Relaxed structures: AuCu on amorphous ZrO2

The learned potential PET-MAD made the oxide and the electrode by melting and quenching. DFT then relaxed the atoms toward forces of 0.1 eV/Å.

A periodic stack of oxide and electrode (Au42Cu42O84Zr42), relaxed in r2SCAN:
210
Lattice="10.5 0 0 0 10.5 0 0 0 26.6762" pbc="T T T"
Zr 2.05 2.412 0.053
Zr 2.019 8.042 0.137
O 0.551 9.301 0.15
Zr 9.702 0.291 0.324
O 3.439 3.947 0.469
Zr 9.841 5.365 0.623
Zr 7.383 2.712 0.702
O 3.734 6.46 0.845
O 3.24 1.036 1.049
O 1.004 6.459 0.997
O 5.79 9.386 1.04
O 0.884 3.864 1.156
O 6.391 6.819 1.242
O 0.697 1.297 1.578
O 3.08 8.927 1.611
O 8.482 9.143 1.597
O 5.96 1.505 1.701
O 5.937 4.164 1.69
O 8.708 4.014 1.81
O 8.561 1.276 1.899
Zr 2.437 5.156 1.869
O 9.098 6.5 2.204
Zr 4.719 7.774 2.192
Zr 7.023 10.312 2.527
Zr 2.241 0.154 2.617
Zr 7.306 5.612 2.77
Zr 10.149 2.494 2.99
Zr 5.322 2.874 3.245
O 0.77 9.057 3.228
O 3.465 4.063 3.303
O 2.885 6.672 3.342
Zr 9.432 8.14 3.372
O 3.788 1.501 3.638
O 5.478 6.388 3.562
O 5.666 9.029 3.643
O 0.485 4.132 3.821
O 6.947 3.959 4.04
O 1.292 1.46 4.062
O 3.171 9.615 4.104
O 6.282 1.112 4.184
O 8.285 9.673 4.154
O 7.808 7.034 4.302
O 9.335 1.695 4.667
O 0.206 6.92 4.809
Zr 1.941 8.106 4.814
Zr 4.062 5.599 4.911
Zr 4.579 0.145 5.058
Zr 2.676 2.871 5.073
O 4.734 3.537 5.315
Zr 6.193 7.744 5.32
O 3.977 7.598 5.552
Zr 7.85 0.618 5.66
Zr 0.204 4.973 5.652
O 2.351 4.966 5.684
O 8.798 4.576 5.94
O 1.242 9.552 5.971
Zr 0.495 0.912 6.062
Zr 6.903 4.071 6.149
O 5.849 5.834 6.054
O 6.206 9.725 6.116
O 3.256 1.196 6.185
O 0.969 2.913 6.233
O 6.888 2.114 6.607
O 9.329 0.28 6.914
Cu 3.716 0.57 8.088
Cu 6.162 9.665 8.166
Au 0.155 6.911 8.345
Cu 6.087 1.718 8.376
Au 6.465 6.967 8.404
Au 1.591 9.308 8.506
Au 8.532 8.65 8.657
Au 1.733 4.742 8.761
Au 9.475 4.546 8.859
Cu 10.039 0.179 9.032
Au 1.509 1.783 9.033
Au 3.987 3.066 9.049
Au 4.093 8.46 8.985
Au 6.669 4.282 9.191
Au 8.485 2.144 9.394
Au 4.251 5.729 9.608
Cu 2.044 7.272 10.131
Cu 8.53 6.534 10.215
Au 5.025 0.319 10.276
Cu 6.525 8.485 10.536
Cu 10.336 8.464 10.646
Cu 1.455 10.336 10.876
Au 8.388 10.289 11.031
Cu 10.199 1.606 11.234
Cu 3.104 1.931 11.266
Au 1.179 3.657 11.292
Au 6.711 2.248 11.501
Cu 4.679 3.934 11.634
Cu 8.688 4.104 11.633
Au 6.53 5.934 11.704
Cu 2.694 5.663 11.83
Au 4.309 7.745 11.781
Au 0.026 6.148 11.9
Cu 8.351 8.005 12.316
Cu 1.711 8.133 12.435
Au 3.341 10.214 12.607
Cu 10.343 10.003 12.74
Au 6.279 10.136 12.74
Cu 1.379 1.539 13.045
Cu 4.739 1.823 13.149
Cu 2.837 3.555 13.378
Au 8.803 1.587 13.477
Cu 6.6 3.822 13.485
Au 4.501 5.633 13.702
Au 0.115 3.771 13.842
Au 8.402 5.796 13.797
Cu 1.779 5.841 14.198
Au 6.337 7.841 14.204
Au 10.33 7.885 14.254
Cu 8.329 9.676 14.371
Au 3.277 7.905 14.717
Au 1.55 9.991 14.788
Cu 6.522 1.404 14.88
Cu 4.755 10.082 14.9
Cu 3.03 1.49 15.041
Au 4.729 3.348 15.257
Cu 0.287 1.668 15.429
Au 8.307 3.465 15.465
Cu 1.921 3.722 15.777
Au 6.386 5.598 15.841
Au 10.286 5.692 15.902
Cu 8.417 7.546 16.101
Cu 8.51 1.04 16.203
Cu 3.63 5.739 16.204
Cu 10.02 9.569 16.215
Au 6.817 9.6 16.512
Cu 5.054 7.723 16.628
Cu 3.286 9.51 16.9
Au 4.893 1.098 17.185
Au 10.305 3.515 17.633
Cu 8.249 5.225 17.551
Au 2.122 1.275 17.718
Au 6.556 3.297 17.684
Au 3.613 3.59 17.842
Au 1.668 5.646 17.847
Cu 7.044 7.377 18.128
Au 10.023 0.865 18.235
Cu 5.256 5.574 18.243
Au 1.099 8.919 18.203
Cu 8.773 9.139 18.192
Cu 9.852 6.91 18.292
Cu 3.408 7.485 18.349
Cu 7.308 0.866 18.374
Cu 5.275 9.332 18.622
O 7.112 7.406 20.084
O 7.269 1.074 20.271
O 2.065 3.939 20.277
O 5.433 5.007 20.324
O 3.51 7.009 20.269
O 9.732 6.349 20.358
Zr 7.353 5.465 20.514
O 8.711 3.927 20.634
Zr 2.198 1.88 20.748
O 5.503 9.449 20.661
O 3.587 0.43 20.809
O 0.153 2.186 20.796
Zr 0.194 4.542 20.799
Zr 3.537 5.15 21.044
O 1.484 8.96 20.956
Zr 3.519 8.833 21.163
Zr 8.617 2.04 21.325
Zr 5.57 1.022 21.548
O 3.914 2.856 21.543
Zr 0.087 7.777 21.602
O 1.448 6.089 21.764
Zr 6.8 8.28 21.866
O 8.866 8.815 21.851
O 6.836 2.674 22.182
O 7.437 6.15 22.383
O 4.916 7.646 22.544
O 6.913 10.271 22.681
O 0.228 4.035 22.772
O 1.966 1.523 22.86
O 3.224 4.906 23.046
O 3.143 9.325 23.12
O 9.135 1.418 23.293
O 5.057 1.554 23.476
O 10.222 6.79 23.464
Zr 3.466 2.877 23.609
O 0.239 9.521 23.652
Zr 8.715 9.854 23.681
Zr 1.389 5.509 23.844
O 8.343 3.943 23.906
O 7.679 8.02 24.149
Zr 6.592 2.88 24.242
Zr 8.54 6.022 24.209
Zr 1.864 10.486 24.203
Zr 4.258 8.037 24.399
Zr 10.114 2.898 24.454
O 4.933 3.938 24.723
O 1.743 3.555 24.853
O 2.458 6.959 24.977
O 5.59 9.371 25.204
O 3.309 1.503 25.28
O 10.227 4.961 25.299
O 5.576 6.773 25.433
O 0.643 1.232 25.538
O 3.107 9.435 25.651
O 8.376 9.93 25.733
O 6.321 1.606 25.857
O 7.022 4.242 26.06
O 8.989 2.266 26.158
O 8.534 6.672 26.198
Zr 7.119 8.212 26.273
Zr 4.771 0.362 26.359
Zr 5.179 5.074 26.5

A periodic stack of oxide and electrode (Au42Cu42O84Zr42), relaxed in r2SCAN:
210
Lattice="10.5 0 0 0 10.5 0 0 0 27.1523" pbc="T T T"
Zr 6.307 8.094 0.131
Zr 7.604 1.447 0.354
Zr 3.722 10.118 0.368
Zr 3.346 2.998 0.719
O 6.754 10.115 0.809
O 10.474 4.9 0.868
O 6.983 3.378 0.989
O 5.619 6.287 1.175
Zr 9.498 6.518 1.166
O 1.482 2.247 1.253
O 9.362 2.359 1.347
O 4.567 8.551 1.318
O 1.927 9.825 1.289
O 7.8 7.917 1.619
O 4.316 1.217 1.73
O 2.081 7.109 1.774
O 10.011 10.248 1.852
O 3.755 4.466 2.04
Zr 3.938 6.821 2.358
O 8.32 5.329 2.527
Zr 8.075 9.669 2.504
O 7.421 1.269 2.561
Zr 0.48 1.513 2.786
Zr 7.915 3.317 2.866
Zr 1.297 8.537 2.97
O 10 7.376 3.085
Zr 5.427 0.936 3.539
O 3.259 8.371 3.691
O 6.357 9.653 3.699
O 9.758 2.813 3.808
O 5.866 3.029 3.818
O 2.261 2.548 3.88
O 1.118 10.433 3.934
Zr 3.705 4.088 4.029
O 4.952 5.947 4.116
O 2.384 5.581 4.213
Zr 8.675 6.267 4.294
O 8.924 9.795 4.397
O 3.9 0.476 4.824
O 7.93 4.243 4.832
O 7.357 7.405 5.252
O 1.115 8.154 5.286
O 6.577 1.085 5.497
O 10.076 5.613 5.529
Zr 3.314 9.089 5.589
Zr 7.238 9.654 5.7
Zr 2.439 1.817 5.792
O 4.163 3.079 5.775
Zr 9.889 3.428 5.77
Zr 0.039 9.973 5.814
O 0.285 1.547 5.866
Zr 1.591 6.025 5.935
Zr 5.451 6.711 5.889
Zr 6.473 3.125 5.981
O 1.413 3.909 6.131
O 5.316 8.816 6.155
O 3.423 7.022 6.286
O 2.079 10.362 6.549
O 5.979 4.993 6.744
O 8.355 2.868 6.939
O 8.871 9.685 6.876
Au 3.901 3.298 8.504
Cu 5.524 5.294 8.641
Cu 8.748 2.132 8.747
Au 6.115 1.723 8.847
Au 1.576 4.82 8.812
Au 1.478 2.101 8.934
Au 9.559 5.945 8.914
Au 1.325 7.483 8.875
Au 4.215 7.538 9.12
Au 10.353 10.483 9.221
Au 7.078 7.293 9.255
Au 2.522 9.813 9.44
Cu 5.134 9.841 9.531
Au 7.676 10.004 9.565
Au 7.589 4.361 9.857
Cu 3.875 1.355 10.124
Cu 9.568 8.136 10.174
Au 3.781 5.234 10.567
Au 10.218 3.737 10.748
Cu 5.491 3.243 10.939
Au 7.883 1.805 11.215
Cu 1.648 1.102 11.334
Cu 2.19 3.511 11.657
Au 1.366 8.194 11.72
Cu 9.759 10.108 11.695
Cu 5.803 0.291 11.784
Cu 4.127 7.506 11.819
Au 7.625 8.328 11.917
Cu 3.483 9.913 11.888
Au 6.177 5.813 12.07
Au 9.781 6.239 12.154
Cu 3.923 1.823 12.419
Cu 8.134 4.055 12.536
Cu 2.411 5.899 12.686
Au 10.152 1.881 12.846
Cu 4.238 4.141 12.982
Cu 6.199 2.418 13.147
Cu 7.891 0.218 13.322
Cu 0.566 4.242 13.311
Cu 1.357 10.308 13.35
Au 5.491 8.872 13.633
Au 9.707 8.602 13.791
Cu 2.079 2.211 13.88
Cu 2.908 8.271 13.879
Cu 4.495 6.324 14.138
Cu 3.664 0.254 14.231
Cu 7.442 6.876 14.175
Cu 6.358 4.522 14.38
Cu 8.238 2.391 14.61
Au 0.848 6.509 14.626
Au 9.038 4.829 14.833
Cu 2.546 4.525 14.877
Cu 9.942 0.424 14.969
Cu 4.286 2.664 14.956
Au 6.096 0.815 15.164
Au 7.714 9.231 15.643
Au 0.396 2.832 15.704
Au 1.285 9.24 15.707
Cu 5.718 7.461 15.946
Cu 2.42 1.05 16.22
Au 2.953 7.021 16.299
Cu 6.665 3.07 16.395
Au 4.669 4.835 16.432
Cu 7.187 5.631 16.438
Au 9.295 7.166 16.407
Au 4.258 9.539 16.442
Au 8.806 1.332 17.076
Cu 2.65 3.327 17.118
Au 0.766 5.207 17.392
Au 4.76 1.699 17.512
Au 8.686 4.108 17.933
Au 0.648 0.169 18.141
Cu 7.162 7.646 18.144
Cu 9.072 9.197 18.069
Au 6.659 10.206 18.239
Au 0.952 7.918 18.25
Cu 0.412 2.774 18.365
Au 4.644 7.496 18.514
Cu 3.128 5.357 18.594
Cu 7.005 2.304 18.74
Cu 3.037 9.563 18.728
Au 6.268 5.23 18.804
Cu 9.282 6.56 18.858
Au 2.686 1.707 19.16
O 0.368 3.108 20.368
O 2.402 5.532 20.453
O 7.901 2.044 20.577
O 4.827 3.553 20.62
O 3.368 9.238 20.631
O 9.485 6.274 20.745
O 7.267 8.38 20.978
Zr 7.433 10.3 21.013
Zr 0.473 4.993 21.085
Zr 3.256 7.284 21.309
O 9.524 10.482 21.25
O 5.703 0.791 21.475
Zr 6.445 3.131 21.608
O 2.798 1.854 21.743
Zr 9.652 2.139 21.669
Zr 3.841 0.159 21.98
Zr 3.387 3.798 22.046
Zr 7.994 6.838 22.052
O 7.015 4.976 22.279
O 4.288 5.847 22.259
O 9.684 4.046 22.417
O 1.642 7.831 22.395
Zr 0.145 9.528 22.675
O 1.657 4.783 22.762
O 9.374 8.039 22.968
O 4.172 8.665 23.082
O 7.965 2.349 23.207
O 5.096 3.404 23.185
O 6.394 7.464 23.323
O 2.039 10.143 23.307
O 7.486 10.237 23.285
O 10.391 1.192 23.363
Zr 5.526 5.79 23.946
O 4.433 0.678 23.962
O 8.501 6.065 24.058
O 2.864 3.079 24.225
Zr 8.617 4.07 24.238
Zr 5.926 9.279 24.247
Zr 2.541 8.155 24.403
O 3.448 6.325 24.65
Zr 8.69 0.786 24.653
Zr 2.219 1.182 24.673
O 10.135 9.563 24.74
Zr 1.821 5.005 24.829
O 0.935 6.966 24.888
Zr 5.123 2.413 25.01
O 6.636 4.213 24.996
Zr 9.271 7.589 25.129
O 10.445 4.345 25.155
O 7.504 8.634 25.53
O 6.636 1.222 25.606
O 8.787 2.637 25.831
O 5.74 6.581 25.802
O 2.245 9.602 25.893
O 0.781 1.352 26.013
O 4.897 9.207 25.987
O 3.611 1.431 26.309
O 8.973 0.243 26.627
O 4.774 3.718 26.574
O 2.079 3.987 26.601
O 8.196 6.133 26.766
Zr 0.08 3.221 26.991
Zr 6.417 4.999 27.013
O 10.157 8.046 27.036
Zr 0.347 9.961 26.982

A periodic stack of oxide and electrode (Au42Cu42O84Zr42), relaxed in r2SCAN:
210
Lattice="10.5 0 0 0 10.5 0 0 0 26.9917" pbc="T T T"
O 8.387 4.683 0.118
Zr 7.936 9.432 0.06
O 4.281 10.312 0.062
Zr 3.457 8.509 0.184
Zr 1.414 5.661 0.301
Zr 7.517 2.706 0.411
O 0.367 0.72 0.465
Zr 1.688 2.29 0.726
O 5.677 1.753 0.832
O 4.613 6.783 0.797
O 8.205 0.791 0.982
O 6.08 4.345 1.068
O 2.165 7.251 1.344
O 6.352 9.201 1.32
O 7.696 6.816 1.402
O 1.995 4.163 1.701
Zr 4.44 3.469 1.828
O 10.424 6.08 1.771
O 3.197 1.392 1.923
O 9.12 9.061 1.954
Zr 5.08 0.221 2.173
Zr 9.741 0.591 2.267
O 8.466 3.032 2.316
Zr 8.666 5.202 2.298
O 3.824 9.033 2.338
O 0.76 1.982 2.67
Zr 3.849 6.947 2.873
Zr 7.286 8.262 2.921
Zr 0.297 7.777 2.995
O 0.863 9.784 3.03
O 5.254 2.296 3.242
O 3.933 4.898 3.167
O 5.868 6.863 3.24
O 6.59 10.213 3.521
Zr 2.185 0.792 3.655
O 1.887 6.581 3.714
O 8.951 7.087 3.724
O 10.053 4.336 3.882
Zr 1.584 4.358 3.911
O 7.381 4.739 4.046
O 9.132 0.944 4.24
O 2.701 2.74 4.396
O 3.997 0.303 4.52
Zr 8.452 3.013 4.471
O 4.079 7.083 5.03
O 7.093 8.224 5.048
Zr 6.106 6.049 5.143
Zr 4.712 2.728 5.195
O 0.353 7.87 5.187
O 6.784 1.975 5.427
Zr 6.905 10.407 5.477
O 1.536 0.463 5.61
O 1.795 5.047 5.793
Zr 2.21 6.967 5.788
O 5.136 4.507 5.857
Zr 8.898 7.667 5.863
Zr 10.17 0.697 6.142
O 9.688 2.612 6.091
O 8.735 9.741 6.224
O 7.708 6.152 6.446
Zr 3.588 10.365 6.502
O 5.483 9.855 6.67
O 4.027 1.818 6.873
O 2.542 8.662 6.911
Cu 9.932 2.736 8
Cu 1.291 9.322 8.259
Cu 7.616 6.305 8.452
Au 1.846 3.674 8.552
Au 9.729 7.871 8.66
Cu 4.159 2.332 8.776
Au 9.905 5.111 8.85
Au 3.385 5.912 8.966
Au 9.652 0.271 9.089
Au 7.622 2.384 9.123
Au 5.811 4.489 9.08
Au 5.749 0.321 9.377
Au 1.8 1.048 9.367
Au 5.559 7.469 9.414
Cu 7.62 8.939 9.536
Au 3.591 9.316 9.833
Au 1.521 7.627 10.251
Cu 9.869 2.908 10.363
Cu 3.671 3.91 10.61
Cu 7.977 4.8 10.568
Cu 1.324 5.093 10.611
Cu 5.736 2.46 10.96
Cu 9.829 6.557 11.056
Au 7.796 0.308 11.277
Cu 3.682 0.969 11.26
Cu 3.777 6.957 11.473
Cu 9.619 8.968 11.47
Cu 1.478 9.94 11.514
Au 7.44 7.232 11.553
Au 1.551 2.688 11.689
Cu 10.139 1 12.07
Au 5.736 4.927 12.057
Au 8.009 2.846 12.332
Cu 10.065 4.54 12.261
Cu 1.17 7.396 12.79
Au 3.619 9.257 12.831
Au 2.423 5.125 12.887
Au 3.998 2.868 12.994
Au 5.772 0.641 13.086
Cu 9.278 7.312 13.445
Cu 7.457 9.138 13.392
Cu 2.063 0.922 13.538
Au 5.456 7.269 13.468
Au 0.159 9.612 13.821
Au 7.997 5.117 13.86
Cu 8.433 0.88 13.967
Au 10.456 2.672 14.109
Cu 6.186 2.966 14.354
Cu 0.317 5.304 14.54
Cu 4.465 4.912 14.611
Au 2.539 6.87 15.017
Cu 5.297 9.331 15.068
Cu 7.483 7.264 15.245
Au 4.065 1.388 15.318
Au 2.29 3.579 15.461
Cu 0.019 7.555 15.536
Au 2.593 9.548 15.482
Cu 6.71 0.695 15.748
Au 8.306 2.896 15.788
Au 8.62 9.517 15.755
Cu 1.086 1.146 15.961
Cu 6.492 4.789 16.017
Cu 9.028 5.495 16.223
Au 5.064 6.944 16.171
Cu 5.88 2.6 16.897
Cu 1.087 5.694 16.872
Cu 0.175 3.394 17.004
Au 0.522 9.384 17.315
Au 4.868 0.372 17.74
Au 9.412 1.169 17.689
Au 8.841 7.713 17.848
Au 4.356 4.332 17.874
Au 3.121 6.749 18.146
Cu 7.357 9.914 18.085
Au 2.419 2.053 18.168
Au 6.801 5.99 18.24
Cu 5.295 8.386 18.244
Cu 7.877 3.332 18.288
Au 9.68 5.202 18.69
Cu 1.859 4.544 18.891
Au 2.869 9.327 18.875
Cu 0.783 7.336 18.972
Cu 0.808 0.354 19.395
Cu 0.088 2.8 19.379
O 7.452 0.062 19.991
O 7.11 2.899 20.044
Zr 5.87 1.295 20.108
O 4.906 6.456 20.482
O 2.282 4.723 20.888
O 0.748 7.062 20.871
Zr 4.261 4.665 20.996
O 4.474 2.577 21.114
O 7.17 8.109 21.111
O 10.447 10.093 21.112
Zr 5.075 8.296 21.203
O 10.382 3.178 21.32
O 5.027 10.426 21.404
O 9.033 5.335 21.541
Zr 8.422 9.754 21.582
Zr 8.18 3.37 21.676
Zr 0.601 5.264 21.88
O 2.238 0.175 21.987
Zr 1.367 8.66 21.979
O 8.772 1.36 22.103
O 6.526 4.822 22.114
Zr 0.45 1.389 22.281
O 3.344 8.093 22.32
Zr 7.702 6.616 22.467
Zr 3.827 1.252 22.638
O 9.303 8.035 22.625
O 6.485 2.147 22.828
O 2.082 2.445 22.981
O 4.014 5.015 23.033
O 5.76 7.582 23.129
O 7.434 9.965 23.337
O 1.359 6.795 23.353
O 8.239 3.592 23.776
O 0.519 4.337 23.831
O 0.832 9.269 23.814
Zr 5.844 3.904 23.89
Zr 3.45 6.732 23.963
O 10.177 1.112 24.137
Zr 7.949 1.437 24.216
O 4.562 0.182 24.265
O 4.147 2.751 24.269
O 8.649 6.191 24.26
Zr 10.166 7.62 24.537
Zr 5.92 9.124 24.554
Zr 2.215 3.517 24.763
O 5.924 5.409 25.166
Zr 9.455 4.398 25.293
O 4.229 8.018 25.286
O 6.388 2.623 25.492
O 2.675 5.503 25.498
Zr 0.758 10.458 25.567
O 6.927 0.13 25.694
O 2.179 1.482 25.669
O 9.541 9.143 25.78
O 8.88 2.438 25.918
O 6.904 7.984 25.946
Zr 4.656 1.502 25.972
O 0.001 6.217 25.987
O 1.767 8.859 26.218
O 0.804 3.716 26.39
O 3.561 3.085 26.89
Zr 6.336 6.15 26.974

A periodic stack of oxide and electrode (Au42Cu42O84Zr42), relaxed in r2SCAN:
210
Lattice="10.5 0 0 0 10.5 0 0 0 27.3195" pbc="T T T"
O 4.69 2.362 0.071
Zr 7.237 5.539 0.267
Zr 9.099 8.842 0.306
Zr 3.772 7.251 0.437
O 5.042 8.875 0.502
O 2.76 0.296 0.607
Zr 10.059 3.844 0.62
O 8.659 2.177 0.726
O 1.316 2.53 0.889
O 5.372 6.142 1.048
Zr 6.602 2.147 1.078
O 7.595 7.556 1.097
O 2.046 8.105 1.066
O 0.153 10.286 1.149
O 1.002 5.036 1.211
O 5.502 0.602 1.711
O 6.518 4.095 1.693
O 10.075 7.68 1.669
O 8.694 5.171 1.843
O 8.115 9.983 1.823
O 3.449 3.872 1.912
Zr 6.223 9.242 2.211
Zr 2.06 9.781 2.247
Zr 1.238 6.565 2.415
Zr 9.495 1.005 2.533
O 3.423 6.709 2.592
O 10.002 3.062 2.735
Zr 4.794 5.057 2.745
Zr 1.808 2.962 3.033
Zr 8.564 7.073 3.014
O 7.574 1.88 3.071
O 3.926 9.428 3.175
O 1.059 0.826 3.288
Zr 8.005 3.889 3.401
O 6.521 7.729 3.538
O 3.436 1.966 3.742
O 10.357 6.363 3.844
O 1.541 8.371 3.823
O 1.932 4.836 3.851
O 5.873 3.803 3.973
O 6.386 10.299 4.161
O 7.927 5.623 4.418
Zr 4.341 0.47 4.642
O 9.393 0.736 4.564
Zr 3.552 7.588 4.607
O 8.88 8.352 4.574
O 4.49 5.756 4.745
O 1.018 2.823 5.116
Zr 7.489 1.27 5.222
O 8.196 3.248 5.403
Zr 0.822 0.788 5.495
Zr 0.192 7.699 5.452
Zr 6.921 8.538 5.525
O 2.659 0.049 5.576
O 4.844 8.678 5.661
O 5.496 1.823 5.788
Zr 4.995 3.896 5.792
Zr 1.473 4.71 5.812
O 2.088 6.801 5.804
Zr 8.211 5.211 6.449
O 10.223 5.745 6.386
O 0.246 9.491 6.353
O 7.574 10.215 6.508
O 3.15 3.944 6.606
O 7.556 7.055 6.663
O 6.291 4.627 7.015
Cu 3.123 2.712 8.208
Cu 0.122 9.951 8.249
Au 0.575 2.08 8.311
Au 5.298 10.068 8.314
Au 2.613 0.166 8.409
Cu 7.962 10.481 8.411
Cu 5.72 2.139 8.706
Au 8.384 2.616 8.797
Cu 6.034 4.938 8.926
Au 1.751 5.255 9.333
Au 1.77 7.987 9.298
Au 9.22 8.112 9.308
Au 6.395 7.695 9.437
Au 8.573 5.428 9.473
Cu 4.037 6.495 9.696
Cu 4.053 8.946 10.217
Cu 3.994 1.198 10.287
Au 4.08 3.904 10.268
Au 9.543 0.284 10.431
Au 10.392 3.655 10.564
Au 6.507 0.17 10.722
Cu 1.697 10.205 10.796
Au 6.628 3.075 10.946
Cu 6.443 5.723 11.212
Cu 8.385 7.235 11.575
Cu 0.865 1.739 11.998
Cu 8.477 4.674 12.246
Au 0.19 6.12 12.176
Au 2.596 8.19 12.25
Au 2.162 4.079 12.261
Au 6.027 8.2 12.269
Au 10.305 8.889 12.347
Au 4.233 5.962 12.443
Cu 4.378 10.27 12.36
Au 8.757 2.051 12.461
Cu 3.97 2.317 12.476
Cu 8.004 10.024 12.737
Cu 6.244 1.409 13.05
Cu 2.141 0.019 13.222
Au 5.999 4.04 13.431
Cu 10.461 3.756 13.547
Au 7.569 6.488 13.909
Cu 10.367 0.451 13.975
Cu 1.934 2.302 14.173
Au 2.194 6.281 14.291
Cu 4.378 7.867 14.267
Cu 6.02 9.769 14.34
Au 4.177 1.12 14.73
Cu 3.786 4.117 14.718
Cu 10.066 5.949 14.792
Cu 8.46 8.771 14.851
Au 8.279 3.834 14.984
Au 0.62 8.51 14.974
Au 8.033 0.906 15.084
Cu 1.393 4.242 15.539
Cu 10.376 2.277 15.632
Cu 1.869 0.396 15.682
Cu 5.829 5.535 15.69
Cu 5.848 2.898 15.821
Cu 6.142 8.165 16.102
Cu 3.96 9.407 16.092
Cu 5.938 0.405 16.484
Cu 10.154 10.382 16.462
Cu 2.973 2.583 16.558
Au 8.313 6.75 16.594
Au 3.706 6.872 16.637
Cu 1.062 6.507 16.693
Cu 9.863 4.412 16.935
Cu 8.067 9.61 17.16
Au 1.678 8.986 17.545
Au 7.372 4.25 17.718
Au 4.451 4.364 17.74
Au 8.761 1.733 17.846
Au 1.04 1.528 18.063
Au 3.654 0.561 18.168
Au 1.682 4.286 18.176
Au 5.962 6.666 18.332
Au 5.975 2.019 18.448
Cu 3.917 8.412 18.738
Au 10.066 6.245 18.773
Au 6.113 9.724 18.762
Cu 2.07 6.784 18.943
Cu 10.025 9.939 18.901
Au 8.211 8.085 19.248
O 8.157 5.017 20.35
O 4.334 8.755 20.673
O 0.166 9.709 20.761
O 2.098 7.067 20.887
Zr 6.273 4.965 20.962
O 4.089 5.162 21.049
Zr 3.562 0.194 21.084
O 2.882 2.039 21.059
O 5.965 2.956 21.052
O 0.553 4.253 21.116
Zr 2.482 3.921 21.255
O 6.018 6.987 21.383
O 7.858 10.455 21.62
O 8.808 2.44 21.721
Zr 6.359 9.004 21.709
Zr 9.273 4.515 21.905
Zr 3.94 7.059 21.878
Zr 0.684 8.031 21.94
O 5.325 0.376 21.987
Zr 9.855 0.584 22.05
Zr 6.935 1.78 22.283
O 2.405 9.749 22.41
O 7.154 4.755 22.796
O 9.98 6.54 22.801
O 0.675 1.716 23.055
O 4.79 8.521 23.197
O 10.288 9.372 23.249
O 2.41 4.216 23.265
O 2.271 7.339 23.492
O 7.318 8.482 23.509
O 4.765 5.934 23.634
O 8.527 0.827 23.954
O 9.598 4.133 23.98
O 6.638 2.507 24.178
Zr 0.943 3.149 24.321
Zr 2.977 9.184 24.3
Zr 6.076 4.464 24.592
Zr 8.825 9.391 24.617
Zr 3.106 5.723 24.811
Zr 9.929 5.997 24.91
Zr 5.9 8.095 24.984
O 1.132 5.176 25.306
O 4.662 9.976 25.253
O 4.256 4.087 25.37
O 1.693 10.047 25.5
O 3.821 7.589 25.636
Zr 8.129 1.941 25.678
O 6.588 6.23 25.678
O 2.197 2.301 25.751
O 9.787 7.884 25.757
O 10.184 2.588 26.053
O 7.377 8.902 26.07
O 9.432 0.062 26.273
O 7.085 3.723 26.405
O 6.703 0.968 26.679
O 9.165 5.28 26.66
Zr 0.913 0.865 26.763
O 3.066 5.552 26.942
Zr 4.635 0.315 27.072
Zr 3.111 3.507 27.189
